Relaxed structures: In2Se3-oct on arsenene

In the stack, the two sheets are strained by up to about 3% to share a cell.

The stack (As8In6Se9), relaxed in r2SCAN+rVV10:
23
Lattice="7.057 0 0 -3.5285 6.1115 0 0 0 25.6022" pbc="T T F"
As 0.004 0.002 7.001
As -1.761 3.058 6.996
As 1.755 3.062 6.994
As 0.001 6.101 6.994
As -0.002 2.038 8.387
As 3.523 2.034 8.36
As -1.765 5.092 8.388
As 1.771 5.097 8.386
Se 0.308 0.169 11.866
Se 3.844 2.21 11.889
Se 0.308 4.243 11.866
In 2.662 0.166 13.175
In -0.861 2.206 13.176
In 2.661 4.247 13.178
Se 5.014 0.17 14.85
Se 1.487 2.207 14.847
Se -2.042 4.244 14.85
In 5.016 0.167 17.368
In 1.485 2.209 17.367
In -2.046 4.247 17.369
Se 0.31 0.171 18.586
Se 3.838 2.207 18.583
Se 0.309 4.244 18.586
